Relaxed point defects in SrLaO4 (Cm)

Each is one defect in a periodic cell, named by the atoms that it adds and removes. Nearby atoms may have rearranged, and its site needn't be the most stable one. Unless it was free, the lattice is the bulk crystal's, which may come from another functional.

One interstitial He atom (HeLa8O32Sr8, net moment 8 μB), relaxed in r2SCAN with the lattice free:
49
Lattice="-5.995 0 -6.8956 -13.8015 -0.0001 0.1966 6.9007 8.3119 -0.0983" pbc="T T T"
Sr -6.037 0.006 -6.886
Sr -2.604 6.235 -6.908
Sr -12.938 4.151 -6.787
O -3.669 4.157 -6.276
O -7.107 6.235 -6.25
O -10.569 0.001 -6.178
O -7.112 2.082 -6.221
O -10.571 4.161 -6.183
O -10.571 8.308 -6.183
O -14.013 2.075 -6.123
O -14.028 6.235 -6.105
O -2.565 2.086 -4.36
O 0.898 8.309 -4.385
O -9.466 2.072 -4.262
O -6.009 4.157 -4.3
O -9.442 6.235 -4.252
O -2.568 6.235 -4.331
O -12.91 0.001 -4.202
O -12.904 4.16 -4.189
La -0.204 6.235 -4.056
La -3.648 0.005 -4.028
La -7.105 2.076 -3.97
La -3.655 4.15 -4.016
La -7.086 6.235 -4.001
La -10.556 0.007 -3.918
La -14.006 2.082 -3.872
La -10.549 4.153 -3.93
O -4.753 2.101 -2.353
O -1.299 4.159 -2.401
O 2.198 6.235 -2.445
O -1.299 8.31 -2.401
O -11.653 2.056 -2.255
O -8.192 4.014 -2.308
O -4.773 6.235 -2.344
O -15.093 0.143 -2.21
He -8.616 6.235 -1.708
O -2.352 0.182 -1.598
O -2.356 4.16 -1.584
O 1.137 6.235 -1.632
O -2.356 8.309 -1.584
O -5.804 2.062 -1.531
O -9.253 3.975 -1.5
O -5.835 6.235 -1.534
O -12.705 2.095 -1.433
Sr -3.489 2.081 0.05
Sr -0.035 4.149 -0.008
Sr -3.489 6.235 0.044
Sr -6.936 0.009 0.091
Sr -10.389 2.076 0.148

One Sr vacancy (La12O48Sr11, net moment 12 μB), relaxed in r2SCAN:
71
Lattice="-9.4946 6.2097 -6.8292 -5.1427 12.4193 -13.8199 9.4946 -18.629 6.8292" pbc="T T T"
O -11.29 12.466 -18.125
La -12.386 14.545 -17.807
O -9.95 10.403 -16.194
O -9.974 14.502 -16.209
O -7.578 8.312 -15.415
O -7.058 12.371 -14.908
Sr -8.7 10.304 -13.787
O -6.408 2.258 -13.192
O -6.354 6.239 -13.191
O -6.377 10.281 -13.239
O -9.809 8.3 -13.07
O -1.843 -1.928 -11.419
O -5.153 4.202 -11.286
O -8.694 6.241 -11.161
O -5.242 8.319 -11.199
O -5.022 0.092 -10.98
La -6.266 2.082 -11.022
La -2.852 4.165 -11.006
La -6.327 6.217 -10.951
La -9.791 8.298 -10.845
La -2.77 0.073 -10.647
O -0.442 0.025 -9.391
O -7.301 4.121 -9.369
O -3.885 -2.116 -9.276
O -3.882 2.237 -9.261
O -3.943 6.239 -9.287
O -1.544 -4.14 -8.566
O 1.93 -2.064 -8.626
O -1.537 4.153 -8.576
O -1.594 0.034 -8.497
O -4.982 2.157 -8.506
O -5.011 6.306 -8.486
O -8.371 6.726 -7.656
Sr 0.789 -4.129 -6.951
Sr 0.748 0.017 -7.019
Sr -6.117 4.082 -6.954
Sr -2.582 -2.003 -6.933
Sr -2.641 2.075 -6.92
Sr -2.63 6.213 -6.917
O -0.265 -6.252 -6.309
O -0.264 -2.068 -6.276
O -3.798 0.018 -6.267
O -3.781 4.155 -6.256
O -3.65 -4.096 -6.238
O -7.225 2.091 -6.229
O 0.818 -4.175 -4.378
O 0.906 -8.325 -4.285
O -2.621 -6.212 -4.344
O -2.608 -1.995 -4.269
O -2.649 2.055 -4.279
La 3.291 -8.126 -4.236
La -3.808 0.019 -4.057
La -0.253 -6.231 -4.042
La -3.715 -4.148 -3.974
La -0.241 -2.091 -4.03
O 2.112 -6.165 -2.465
O -1.347 -8.268 -2.435
O -1.387 -4.182 -2.428
O -1.413 -0.03 -2.227
O 4.49 -8.299 -1.705
O 1.045 -6.178 -1.655
O 1.175 -2.304 -1.709
O 1.47 -10.859 -1.608
Sr 3.565 -10.142 -0.095
Sr -0.089 -8.221 -0.065
Sr 3.356 -6.159 -0.122
Sr -0.1 -4.136 -0.078
O 2.102 -12.248 0.042
O 2.304 -8.233 0.547
O 3.394 -10.374 2.404
La 5.701 -14.431 2.834
